Relaxed point defects in Sc3IrO6 (R-3)

Each is one defect in a periodic cell, named by the atoms that it adds and removes. Nearby atoms may have rearranged, and its site needn't be the most stable one. Unless it was free, the lattice is the bulk crystal's, which may come from another functional.

Zr in place of one Sc atom (Ir18O108Sc53Zr, atomic moments summing to 0.9 μB), loosely relaxed in r2SCAN:
180
Lattice="4.4253 -7.6649 10.3668 -8.8506 0 10.3668 -4.4253 -7.6649 -10.3668" pbc="T T T"
Ir -4.426 -7.654 -5.188
O -6.257 -7.463 -4.158
O -3.395 -6.124 -4.161
O -3.54 -9.541 -4.076
O -1.5 -10.007 -2.056
Sc -3.617 -9.725 -2.109
O -7.908 -8.996 -2.104
Sc -6.596 -7.332 -2.141
Sc -3.064 -5.943 -2.139
O -3.846 -3.972 -2.083
Sc -1.374 -11.942 -1.365
O -5.383 -8.876 -1.354
O -5.009 -6.229 -1.356
O -0.579 -13.901 -1.347
Sc -6.69 -10.538 -1.322
Sc -9.652 -8.178 -1.325
Sc -0.807 -8.166 -1.322
O -2.898 -7.868 -1.348
Sc -5.793 -4.268 -1.318
Sc -2.248 -2.884 -1.317
O -0.936 -1.217 -1.349
O -3.378 -11.312 -0.694
O -8.089 -6.753 -0.7
O -1.81 -4.95 -0.702
Ir -4.433 -7.658 -0.001
O -1.043 -11.68 0.679
O -7.045 -10.377 0.701
O -9.612 -8.579 0.696
O -0.766 -8.584 0.706
O -5.462 -4.04 0.706
O -2.608 -2.708 0.708
Sc -3.102 -11.02 1.307
Sc -8.044 -7.152 1.32
Sc -2.174 -4.785 1.32
O -1.512 -15.106 1.385
O -3.862 -9.085 1.356
O -5.959 -7.449 1.361
O -12.323 -6.448 1.361
O -3.483 -6.443 1.355
Ir -8.853 -10.224 1.725
Ir 0.011 -10.213 1.728
Ir -4.419 -2.554 1.732
O -2.927 -12.984 2.022
Zr -0.814 -13.233 2.082
O -5.018 -11.335 2.095
Sc -5.815 -9.374 2.14
Sc -2.261 -7.986 2.127
O -9.793 -6.34 2.104
O -0.958 -6.34 2.074
Sc -5.226 -5.619 2.14
O -7.319 -5.319 2.102
O -0.573 -3.692 2.09
Sc -11.085 -8.025 2.155
Sc -1.35 -1.741 2.161
O 0.817 -11.876 2.718
O -10.66 -10.08 2.749
O -1.81 -10.07 2.74
O -8.088 -11.868 2.756
O -7.82 -8.731 2.76
O 1.045 -8.74 2.755
O -3.651 -4.196 2.761
O -6.228 -2.394 2.761
O -3.367 -1.072 2.758
Ir -4.425 -12.772 3.438
Ir -0.002 -5.133 3.435
Ir -8.85 -5.112 3.455
O -0.934 -13.394 4.03
O -2.617 -7.825 4.149
O -5.476 -9.145 4.158
O -11.441 -7.853 4.156
O -5.185 -6.017 4.158
O -1.029 -1.53 4.165
O -3.847 -14.203 4.785
O -5.939 -12.564 4.798
Sc -8.045 -12.271 4.777
Sc 0.773 -12.252 4.796
O -3.493 -11.542 4.792
Sc -11.013 -9.91 4.806
Sc -2.173 -9.891 4.777
Sc -7.495 -8.5 4.789
Sc 1.368 -8.509 4.784
O 0.584 -6.552 4.801
O -8.28 -6.538 4.816
O -10.389 -4.899 4.797
O -1.515 -4.903 4.807
Sc -3.606 -4.587 4.789
O -7.901 -3.894 4.808
O 0.96 -3.934 4.764
Sc -6.587 -2.231 4.785
Sc -3.021 -0.842 4.791
Ir -4.424 -7.663 5.183
Sc -5.78 -14.497 5.58
Sc -2.286 -13.083 5.601
O -9.783 -11.459 5.573
O -0.962 -11.409 5.608
Sc -5.231 -10.722 5.588
O -7.326 -10.438 5.557
O 1.522 -10.435 5.559
O -9.424 -8.792 5.578
O -0.581 -8.791 5.558
Sc -10.246 -6.828 5.583
Sc -1.367 -6.826 5.581
Sc -6.678 -5.439 5.582
Sc 2.174 -5.444 5.577
O -5.368 -3.774 5.556
Sc -9.657 -3.076 5.579
Sc -0.75 -3.078 5.615
O -2.879 -2.765 5.578
O -4.991 -1.125 5.551
O -7.799 -13.85 6.207
O -3.657 -9.311 6.213
O -6.233 -7.506 6.211
O 2.621 -7.516 6.211
O -3.379 -6.177 6.21
O -8.082 -1.652 6.208
Ir -8.846 -10.226 6.925
Ir 0.005 -10.205 6.929
Ir -4.424 -2.555 6.912
O -5.465 -14.263 7.608
O -2.624 -12.915 7.629
O -5.193 -11.126 7.611
O -9.901 -6.596 7.609
O -1.041 -6.601 7.608
O -7.044 -5.269 7.606
O 1.804 -5.282 7.606
O -9.62 -3.463 7.606
O -0.804 -3.489 7.646
Sc -7.477 -13.618 8.227
Sc -3.621 -9.707 8.238
Sc -6.597 -7.336 8.234
Sc 2.259 -7.345 8.233
Sc -3.055 -5.944 8.234
Sc -8.047 -2.054 8.227
O -8.262 -11.662 8.27
O -1.527 -10.002 8.278
O -7.902 -8.998 8.271
O 0.962 -8.997 8.286
O -3.851 -3.985 8.27
O -5.958 -2.342 8.264
Ir -4.429 -12.772 8.645
Ir -8.854 -5.11 8.635
Ir -0.004 -5.123 8.649
Sc -6.68 -10.543 9.038
O -5.372 -8.881 9.009
Sc -0.801 -8.173 9.038
O -2.897 -7.874 9.01
O -5.006 -6.237 9.009
Sc -5.795 -4.274 9.037
O -7.33 -0.216 9.011
O -6.238 -12.621 9.666
O -3.387 -11.286 9.673
O -8.086 -6.752 9.667
O 0.779 -6.772 9.674
O -1.811 -4.957 9.674
O -7.808 -3.626 9.662
Ir -4.425 -7.665 10.365
Ir -8.845 -0.005 10.369
O -7.032 -10.375 11.066
O -0.777 -8.581 11.066
O -5.463 -4.046 11.06
Sc -6.538 -12.449 11.681
Sc -3.041 -11.053 11.692
O -3.841 -9.093 11.721
O -5.952 -7.457 11.721
Sc -8.047 -7.156 11.687
Sc 0.775 -7.191 11.686
O -3.48 -6.449 11.724
Sc -2.18 -4.783 11.688
Sc -7.477 -3.399 11.685
O -8.264 -1.429 11.723
O -4.986 -11.339 12.466
Sc -5.786 -9.379 12.498
Sc -2.261 -7.993 12.502
O -0.948 -6.334 12.459
Sc -5.23 -5.624 12.495
O -7.321 -5.33 12.45
O -5.468 -9.156 14.521
O -2.612 -7.826 14.524
O -5.188 -6.027 14.516
Ir -4.422 -7.671 15.549

F in place of one O atom (FIr8O47Sc24, charge -1), loosely relaxed in r2SCAN:
80
Lattice="0 0 -10.3668 -8.8506 5.1099 -3.4556 8.8506 5.1099 -3.4556" pbc="T T T"
O 0.589 8.771 -15.95
Ir 4.403 7.664 -15.528
Sc -1.342 8.496 -15.113
O 2.593 7.818 -14.499
Ir 0.011 5.105 -13.78
O -5.192 4.211 -13.1
O 3.642 4.172 -13.125
O -0.987 8.755 -13.096
O 7.314 5.299 -12.493
Sc -3.6 5.642 -12.476
Sc 5.209 5.585 -12.51
O 0.969 6.313 -12.468
O 0.573 3.676 -12.421
O -1.506 5.34 -12.42
Sc 2.245 7.989 -12.43
Sc -1.391 3.399 -11.719
Sc -6.693 4.771 -11.661
Sc 2.171 4.781 -11.673
O -5.36 6.431 -11.703
O 3.481 6.414 -11.692
O -2.859 7.471 -11.695
Sc -0.729 7.179 -11.628
O 2.627 2.704 -11.073
O 5.499 4.016 -11.059
O -3.399 4.054 -11.065
O 0.899 8.315 -10.931
Ir -4.418 7.662 -10.361
O -1.054 3.627 -9.697
O -7.07 4.949 -9.653
O 1.819 4.933 -9.647
O -0.811 6.704 -9.608
O 0.976 1.205 -9.073
Sc 2.307 2.861 -9.043
Sc -3.088 4.284 -9.032
Sc 5.87 4.278 -9.043
O -3.88 6.242 -8.984
O 5.029 6.224 -9.042
Sc 0.83 8.115 -8.989
O 2.958 7.852 -8.932
Ir 0.004 5.068 -8.619
Sc -0.807 2.049 -8.4
O -2.987 2.322 -8.411
O 3.9 3.978 -8.282
O -0.96 8.982 -8.273
O -5.019 4.006 -8.241
Sc 3.088 5.917 -8.22
Sc -5.845 5.958 -8.233
Sc -2.27 7.328 -8.214
O 0.848 3.407 -7.654
O -1.818 5.268 -7.607
O 7.044 5.315 -7.581
O 1.061 6.52 -7.578
Ir -4.418 2.555 -6.916
Ir -0.001 10.198 -6.933
F -1.312 2.655 -6.589
O -5.484 6.186 -6.204
O 3.384 6.16 -6.188
O -2.596 7.485 -6.185
O 2.872 2.755 -5.588
Sc 0.717 3.041 -5.612
Sc -2.16 5.396 -5.57
Sc 6.666 5.425 -5.572
Sc 1.373 6.801 -5.554
O -3.504 3.787 -5.544
O 5.363 3.767 -5.547
Ir -0.078 0.218 -5.296
Ir -4.414 7.652 -5.178
Sc -2.256 2.192 -4.75
Sc -5.226 4.604 -4.756
Sc 3.593 4.562 -4.781
O -7.326 4.888 -4.825
O 1.504 4.858 -4.808
O -0.573 6.525 -4.781
O -0.966 3.881 -4.669
O 5.163 5.999 -4.159
O 1.029 1.562 -4.147
O -3.643 6.019 -4.136
O -2.655 2.4 -2.736
Sc 1.359 1.717 -2.127
O -0.597 1.426 -1.353

F in place of one O atom (FIr8O47Sc24, atomic moments summing to 0.9 μB), relaxed in r2SCAN:
80
Lattice="0 0 -10.3668 -8.8506 5.1099 -3.4556 8.8506 5.1099 -3.4556" pbc="T T T"
O 0.58 8.728 -15.784
Ir 4.402 7.661 -15.538
Sc -1.353 8.489 -15.119
O 2.624 7.787 -14.478
Ir 0.002 5.086 -13.785
O -5.214 4.191 -13.123
O 3.671 4.197 -13.11
O -1.056 8.743 -13.092
Sc -3.643 5.622 -12.493
Sc 5.241 5.617 -12.491
Sc 2.254 7.988 -12.479
O 0.626 3.692 -12.393
O -1.534 5.326 -12.446
O 7.314 5.295 -12.44
O 0.937 6.328 -12.441
Sc -1.384 3.439 -11.751
Sc -6.697 4.756 -11.68
Sc 2.192 4.802 -11.651
O -5.375 6.437 -11.712
O 3.488 6.452 -11.713
Sc -0.802 7.176 -11.669
O -2.904 7.448 -11.728
O -3.385 4.04 -11.077
O 5.457 4.037 -11.055
O 2.67 2.731 -11.039
O 0.76 8.584 -11.041
Ir -0.021 0.06 -10.382
Ir -4.426 7.659 -10.37
O -1.03 3.598 -9.712
O -7.044 4.943 -9.653
O 1.807 4.955 -9.644
O -0.758 6.776 -9.648
Sc -3.043 4.259 -9.052
O 0.964 1.203 -8.98
Sc 2.25 2.869 -9.026
Sc 5.77 4.269 -9.041
O -3.816 6.231 -9.029
O 4.982 6.239 -9.001
O 2.882 7.886 -9
Sc 0.791 8.219 -9.012
Ir -0.008 5.107 -8.644
O -2.894 2.343 -8.254
O -4.989 3.983 -8.275
Sc -5.767 5.943 -8.275
O -0.983 9.06 -8.288
Sc -0.799 2.024 -8.248
O 3.829 3.987 -8.247
Sc 3.038 5.955 -8.214
Sc -2.247 7.334 -8.227
O 0.751 3.465 -7.614
O -1.813 5.256 -7.613
O 7.016 5.257 -7.623
O 1.009 6.605 -7.596
Ir -4.429 2.56 -6.903
O -0.766 1.641 -6.213
O -5.409 6.172 -6.24
O 3.362 6.17 -6.19
O -2.594 7.492 -6.209
O 2.905 2.78 -5.564
Sc 0.798 3.053 -5.593
O 5.351 3.762 -5.555
Sc -2.172 5.418 -5.587
Sc 6.607 5.382 -5.614
O -3.478 3.764 -5.543
Sc 1.346 6.818 -5.549
Ir 0.001 0.005 -5.171
Ir -4.397 7.662 -5.181
Sc -2.26 2.216 -4.77
O -0.944 3.869 -4.781
Sc -5.226 4.594 -4.773
Sc 3.599 4.598 -4.759
O 1.518 4.877 -4.774
O -7.323 4.983 -4.828
O -0.605 6.491 -4.775
O 1.109 1.485 -4.189
O 5.201 6.023 -4.152
O -3.658 6.01 -4.149
O -2.681 2.411 -2.755
Sc 1.521 1.753 -2.182
F -0.556 1.519 -2.028

F in place of one O atom (FIr18O107Sc54, charge +1), loosely relaxed in r2SCAN:
180
Lattice="4.4253 -7.6649 10.3668 -8.8506 0 10.3668 -4.4253 -7.6649 -10.3668" pbc="T T T"
Ir -4.415 -7.704 -5.166
O -3.666 -9.291 -4.167
O -6.221 -7.474 -4.16
O -3.402 -6.165 -4.199
O -1.541 -10.002 -2.119
Sc -3.63 -9.707 -2.123
O -7.902 -9.006 -2.099
Sc -6.599 -7.353 -2.115
Sc -3.06 -5.949 -2.144
O -3.847 -3.99 -2.104
O -0.591 -13.902 -1.359
Sc -1.38 -11.935 -1.376
O -5.378 -8.887 -1.358
O -2.903 -7.874 -1.363
O -5.01 -6.235 -1.366
Sc -6.682 -10.559 -1.327
Sc -9.657 -8.179 -1.325
Sc -0.805 -8.177 -1.329
Sc -5.79 -4.27 -1.302
Sc -2.254 -2.886 -1.325
O -0.955 -1.217 -1.349
O -3.389 -11.29 -0.711
O -8.086 -6.758 -0.698
O -1.82 -4.957 -0.708
Ir -4.43 -7.664 -0.007
O -1.046 -11.691 0.652
O -7.041 -10.384 0.695
O -9.618 -8.575 0.698
O -0.756 -8.597 0.7
O -5.463 -4.038 0.707
O -2.612 -2.714 0.698
Sc -3.08 -11.051 1.313
O -3.851 -9.093 1.346
Sc -8.047 -7.157 1.326
O -3.48 -6.452 1.349
O -12.32 -6.448 1.347
Sc -2.172 -4.789 1.32
O -1.526 -15.114 1.371
O -5.954 -7.456 1.352
O 0.577 -1.428 1.355
Ir -8.849 -10.223 1.722
Ir -0.005 -10.237 1.736
Ir -4.418 -2.556 1.733
Sc -0.804 -13.238 1.974
O -2.878 -12.981 2.109
O -5.006 -11.349 2.103
Sc -5.801 -9.384 2.131
Sc -11.098 -8.003 2.125
Sc -2.255 -7.995 2.127
O -9.796 -6.334 2.115
O -0.948 -6.334 2.096
Sc -5.227 -5.627 2.134
O -7.323 -5.326 2.101
O -0.581 -3.685 2.098
Sc -1.369 -1.728 2.133
O -10.657 -10.066 2.749
O -1.822 -10.073 2.747
O -8.085 -11.868 2.75
O 0.729 -11.911 2.786
O 1.037 -8.752 2.753
O -7.81 -8.736 2.754
O -3.655 -4.206 2.756
O -6.225 -2.396 2.758
O -3.376 -1.07 2.768
Ir -4.419 -12.775 3.459
Ir -8.841 -5.109 3.461
Ir -0.001 -5.115 3.452
F -0.83 -13.717 4.093
O -5.468 -9.156 4.153
O -11.472 -7.842 4.156
O -2.616 -7.837 4.152
O -5.191 -6.027 4.156
O -1.039 -1.504 4.168
O -3.835 -14.2 4.82
O -5.948 -12.563 4.807
Sc -8.046 -12.27 4.771
Sc 0.884 -12.186 4.814
O -3.493 -11.555 4.829
Sc -11.008 -9.909 4.764
Sc -2.174 -9.897 4.773
Sc -7.477 -8.505 4.776
Sc 1.375 -8.491 4.769
O -8.265 -6.542 4.812
O 0.578 -6.545 4.807
O -10.353 -4.881 4.827
O -1.531 -4.914 4.808
Sc -3.625 -4.612 4.779
O -7.889 -3.889 4.809
O 0.951 -3.894 4.81
Sc -6.58 -2.23 4.779
Sc -3.064 -0.849 4.791
Ir -4.424 -7.673 5.184
O -0.951 -11.495 5.519
O -9.795 -11.444 5.55
O -9.431 -8.793 5.549
O -0.575 -8.811 5.539
Sc -5.801 -14.491 5.589
Sc -5.242 -10.722 5.597
O -7.328 -10.436 5.551
O 1.554 -10.416 5.569
Sc -10.208 -6.832 5.576
Sc -1.371 -6.841 5.588
Sc -6.673 -5.442 5.591
Sc 2.174 -5.442 5.574
O -5.367 -3.778 5.559
Sc -0.811 -3.097 5.582
Sc -9.614 -3.042 5.594
O -2.897 -2.776 5.559
O -5.001 -1.122 5.563
Sc -2.329 -13.067 5.677
O -7.808 -13.843 6.211
O -3.656 -9.316 6.215
O -6.23 -7.513 6.214
O 2.621 -7.507 6.205
O -3.382 -6.188 6.212
O -8.065 -1.641 6.218
Ir -8.853 -10.222 6.905
Ir -0.009 -10.246 6.892
Ir -4.425 -2.559 6.915
O -5.473 -14.259 7.615
O -2.645 -12.927 7.636
O -5.203 -11.131 7.62
O -9.906 -6.598 7.597
O -1.041 -6.609 7.61
O -7.046 -5.274 7.612
O 1.799 -5.277 7.594
O -9.615 -3.459 7.61
O -0.758 -3.469 7.605
Sc -7.487 -13.615 8.236
Sc -3.628 -9.713 8.24
O 0.935 -9.02 8.235
Sc -6.6 -7.342 8.237
Sc 2.247 -7.345 8.226
Sc -3.059 -5.958 8.236
Sc -8.046 -2.046 8.244
O -8.272 -11.652 8.258
O -1.528 -10.024 8.251
O -7.91 -9.007 8.265
O -3.845 -3.992 8.264
O -5.953 -2.345 8.27
Ir -8.858 -5.113 8.632
Ir -0.002 -5.119 8.635
Ir -4.441 -12.773 8.657
O -5.379 -8.888 9.018
Sc -0.805 -8.186 9.041
O -2.895 -7.888 9.016
O -5.008 -6.243 9.012
Sc -5.794 -4.278 9.04
O -7.331 -0.213 9.019
Sc -6.689 -10.549 9.05
O -6.246 -12.62 9.68
O -3.384 -11.29 9.678
O -8.097 -6.759 9.664
O 0.767 -6.767 9.666
O -1.808 -4.958 9.665
O -7.813 -3.633 9.665
Ir -4.425 -7.67 10.368
Ir 4.418 -7.663 10.369
O -7.046 -10.393 11.081
O -0.762 -8.577 11.068
O -5.468 -4.044 11.062
Sc -6.579 -12.451 11.7
Sc -3.053 -11.058 11.701
O -3.838 -9.096 11.724
O -5.956 -7.455 11.72
Sc -8.048 -7.157 11.687
Sc 0.798 -7.16 11.694
O -3.474 -6.451 11.72
Sc -2.172 -4.787 11.688
Sc -7.483 -3.4 11.685
O -5.003 -11.345 12.478
Sc -5.785 -9.38 12.493
Sc -2.251 -7.992 12.499
O -0.938 -6.326 12.468
Sc -5.227 -5.624 12.49
O -7.324 -5.325 12.465
O -5.463 -9.148 14.515
O -2.611 -7.825 14.522
O -5.19 -6.027 14.515
Ir -4.419 -7.666 15.548
